Relaxed point defects in O2Tl2Sr (R-3m)

Each is one defect in a periodic cell, named by the atoms that it adds and removes. Nearby atoms may have rearranged, and its site needn't be the most stable one. Unless it was free, the lattice is the bulk crystal's, which may come from another functional.

Cl in place of one O atom (ClO19Sr10Tl20, charge +1), relaxed in r2SCAN+rVV10:
50
Lattice="8.9929 -3.1152 0 -3.5972 2.0768 -9.1452 0 12.461 0" pbc="T T T"
Sr 5.377 11.418 -9.142
O -1.811 7.271 -7.754
O 5.393 7.265 -7.761
O 5.428 1.036 -7.726
O 0.022 4.175 -7.739
O 3.611 4.186 -7.738
O 1.801 7.279 -7.748
O -0.029 10.352 -7.736
O 3.605 10.35 -7.735
O -1.799 13.489 -7.726
Cl 1.815 1.044 -7.353
Tl 5.345 9.263 -6.253
Tl -1.653 3.1 -6.232
Tl 5.366 3.087 -6.224
Tl -0.033 6.322 -6.23
Tl 3.634 6.314 -6.234
Tl -1.843 9.248 -6.232
Tl 1.784 9.364 -6.228
Tl 4.038 -0.217 -5.966
Tl 1.835 3.599 -5.987
Tl -0.39 12.205 -5.998
Tl 0.005 2.067 -2.977
Tl 3.596 2.094 -2.975
Tl 7.179 2.092 -3.003
Tl 5.382 5.188 -3.002
Tl -0.007 8.319 -2.989
Tl 3.572 8.324 -2.995
Tl 1.791 11.42 -2.978
Tl 5.431 -1.056 -2.895
Tl 1.798 5.243 -2.94
Tl 7.173 8.296 -2.936
O 3.595 4.14 -1.464
O 7.192 4.146 -1.477
O 0.02 4.16 -1.471
O 5.381 7.242 -1.454
O 0.004 10.403 -1.461
O 7.175 -2.064 -1.367
O 5.391 1.018 -1.408
O 1.771 1.051 -1.448
O 1.801 7.295 -1.446
O 3.618 10.408 -1.402
Sr 3.51 0.054 -0.085
Sr 7.295 0.067 -0.076
Sr 7.2 6.211 -0.052
Sr 5.385 9.228 -0.064
Sr 1.813 3.128 -0.016
Sr 5.402 3.119 -0.032
Sr 3.588 6.217 -0.036
Sr 0.003 6.252 -0.047
Sr 1.8 9.354 -0.031

Cl in place of one O atom (ClO19Sr10Tl20, charge -1), loosely relaxed in r2SCAN+rVV10:
50
Lattice="8.9929 -3.1152 0 -3.5972 2.0768 -9.1452 0 12.461 0" pbc="T T T"
Sr -1.822 11.425 -9.128
Sr 5.357 11.417 -9.112
O -0.038 4.109 -7.811
O -1.88 7.242 -7.802
O 1.794 7.312 -7.766
O 5.312 7.269 -7.8
O 3.554 10.329 -7.763
O 5.438 1.038 -7.737
O 3.6 4.206 -7.744
O -0.017 10.362 -7.728
O -1.798 13.508 -7.736
Cl 1.808 1.046 -7.325
Tl -1.647 3.138 -6.259
Tl 5.356 3.1 -6.22
Tl 3.625 6.304 -6.241
Tl 5.342 9.229 -6.167
Tl 1.781 9.37 -6.227
Tl 0.01 6.458 -6.08
Tl -1.764 9.242 -6.078
Tl -0.477 12.207 -5.958
Tl 4.086 -0.229 -5.877
Tl 1.776 3.717 -5.918
Tl 3.519 2.092 -3.108
Tl 0.021 2.081 -2.987
Tl 7.175 2.103 -2.99
Tl 1.773 5.229 -2.952
Tl 5.373 5.202 -3.001
Tl -0.035 8.306 -2.998
Tl 3.559 8.328 -2.987
Tl 1.768 11.402 -2.987
Tl 5.429 -1.047 -2.889
Tl 7.145 8.297 -2.945
O 1.741 1.02 -1.465
O 7.163 4.139 -1.461
O 3.616 4.16 -1.454
O 5.428 1.017 -1.385
O -0.004 4.167 -1.448
O 1.801 7.315 -1.422
O 5.344 7.261 -1.434
O 0.004 10.418 -1.442
O 3.598 10.38 -1.389
O 7.16 -2.047 -1.322
Sr 3.507 0.042 -0.116
Sr 7.171 6.218 -0.067
Sr 7.294 0.073 -0.037
Sr 1.806 3.125 -0.037
Sr 5.371 3.114 -0.003
Sr 8.976 3.148 -0.036
Sr 3.557 6.214 -0.002
Sr 5.367 9.245 -0.041

Cl in place of one O atom (ClO19Sr10Tl20, charge +1), relaxed in HSE06:
50
Lattice="8.9929 -3.1152 0 -3.5972 2.0768 -9.1452 0 12.461 0" pbc="T T T"
Sr 5.372 11.426 -9.142
O 5.388 7.27 -7.757
O 5.421 1.049 -7.723
O 0.013 4.167 -7.736
O 3.614 4.18 -7.736
O -1.802 7.278 -7.747
O 1.799 7.277 -7.748
O -0.022 10.348 -7.735
O 3.606 10.343 -7.732
O -1.798 13.492 -7.728
Cl 1.819 1.039 -7.347
Tl 5.343 9.269 -6.258
Tl -1.656 3.097 -6.238
Tl 5.369 3.085 -6.229
Tl -0.024 6.318 -6.237
Tl 3.63 6.313 -6.244
Tl -1.84 9.248 -6.238
Tl 1.786 9.361 -6.234
Tl 4.05 -0.218 -5.968
Tl 1.838 3.599 -6.002
Tl -0.395 12.202 -6.01
Tl 0.013 2.068 -2.967
Tl 3.598 2.101 -2.964
Tl 7.176 2.097 -2.998
Tl 5.38 5.188 -2.991
Tl -0.008 8.317 -2.982
Tl 3.567 8.326 -2.992
Tl 1.782 11.422 -2.964
Tl 5.429 -1.055 -2.885
Tl 1.794 5.244 -2.937
Tl 7.175 8.295 -2.935
O 3.592 4.137 -1.465
O 7.193 4.144 -1.476
O 0.024 4.163 -1.472
O 5.385 7.244 -1.46
O 0 10.401 -1.46
O 7.168 -2.061 -1.369
O 5.391 1.017 -1.409
O 1.769 1.058 -1.448
O 1.801 7.289 -1.448
O 3.62 10.405 -1.403
Sr 3.506 0.052 -0.095
Sr 7.297 0.07 -0.085
Sr 7.196 6.208 -0.053
Sr 5.386 9.225 -0.069
Sr 1.811 3.131 -0.012
Sr 5.401 3.112 -0.029
Sr 3.592 6.217 -0.04
Sr 0.004 6.252 -0.043
Sr 1.805 9.354 -0.031

Cl in place of one O atom (ClO19Sr10Tl20, atomic moments summing to 0.4 μB), relaxed in HSE06:
50
Lattice="8.9929 -3.1152 0 -3.5972 2.0768 -9.1452 0 12.461 0" pbc="T T T"
Sr 5.369 11.421 -9.123
O -0.014 4.14 -7.76
O -1.822 7.262 -7.776
O 1.804 7.296 -7.761
O 5.36 7.262 -7.77
O 5.44 1.042 -7.727
O 3.621 4.19 -7.739
O -0.008 10.347 -7.734
O 3.583 10.328 -7.742
O -1.791 13.496 -7.734
Cl 1.814 1.036 -7.345
Tl -1.641 3.108 -6.252
Tl 5.367 3.084 -6.224
Tl 3.621 6.314 -6.249
Tl 0.004 6.358 -6.172
Tl -1.817 9.234 -6.176
Tl 5.345 9.264 -6.212
Tl 1.788 9.363 -6.247
Tl -0.423 12.198 -5.992
Tl 4.075 -0.202 -5.913
Tl 1.846 3.633 -5.949
Tl 0.029 2.079 -2.97
Tl 3.569 2.092 -3.011
Tl 7.181 2.102 -2.986
Tl 5.386 5.189 -2.986
Tl -0.019 8.311 -2.995
Tl 3.569 8.329 -2.986
Tl 1.785 11.416 -2.961
Tl 5.436 -1.052 -2.873
Tl 1.79 5.235 -2.942
Tl 7.167 8.292 -2.939
O 1.759 1.039 -1.45
O 3.608 4.149 -1.459
O 7.186 4.14 -1.465
O 0.02 4.169 -1.458
O 5.378 7.249 -1.452
O 0.008 10.411 -1.452
O 5.419 1.015 -1.386
O 1.806 7.296 -1.445
O 3.62 10.396 -1.384
O 7.17 -2.054 -1.342
Sr 3.51 0.053 -0.098
Sr 7.309 0.071 -0.06
Sr 7.195 6.21 -0.055
Sr 5.385 9.225 -0.057
Sr 1.816 3.128 -0.017
Sr 5.392 3.109 -0.012
Sr 3.586 6.218 -0.026
Sr 0.004 6.256 -0.033
Sr 1.799 9.345 -0.01

Cl in place of one O atom (ClO19Sr10Tl20, charge -1), relaxed in HSE06:
50
Lattice="8.9929 -3.1152 0 -3.5972 2.0768 -9.1452 0 12.461 0" pbc="T T T"
Sr 1.765 5.162 -9.102
Sr -0.061 8.278 -9.104
Sr 5.356 11.413 -9.133
O -0.079 4.05 -7.854
O -1.947 7.263 -7.797
O 1.805 7.335 -7.767
O 5.266 7.337 -7.83
O 3.567 10.337 -7.768
O -1.792 13.472 -7.766
O 5.442 1.028 -7.729
O 3.63 4.199 -7.725
O -0.021 10.373 -7.719
Cl 1.795 1.054 -7.299
Tl -1.596 3.147 -6.304
Tl 5.293 9.204 -6.252
Tl 5.416 3.119 -6.245
Tl 3.666 6.278 -6.241
Tl 1.801 9.43 -6.237
Tl 0.216 6.517 -5.976
Tl -1.668 9.107 -6.023
Tl -0.495 12.231 -6.025
Tl 4.122 -0.164 -5.905
Tl 1.78 3.762 -5.84
Tl 3.51 2.142 -3.125
Tl 0.033 2.088 -2.988
Tl 7.143 2.103 -2.974
Tl 5.312 5.174 -2.97
Tl -0.049 8.296 -2.95
Tl 3.534 8.316 -2.976
Tl 7.116 8.301 -2.966
Tl 1.75 11.403 -2.981
Tl 5.469 -1.038 -2.878
Tl 1.75 5.223 -2.916
O 1.725 1.036 -1.488
O 7.142 4.138 -1.465
O 0.017 4.165 -1.459
O 5.305 7.26 -1.462
O -0.005 10.416 -1.474
O 5.479 0.981 -1.365
O 3.614 4.155 -1.424
O 1.784 7.286 -1.425
O 3.574 10.355 -1.427
O 7.134 -2.06 -1.316
Sr 3.513 0.036 -0.157
Sr 7.131 6.228 -0.086
Sr 5.353 9.247 -0.052
Sr 7.307 0.066 -0.026
Sr 1.809 3.132 -0.012
Sr 8.955 3.166 -0.021
Sr 1.762 9.328 -0.002
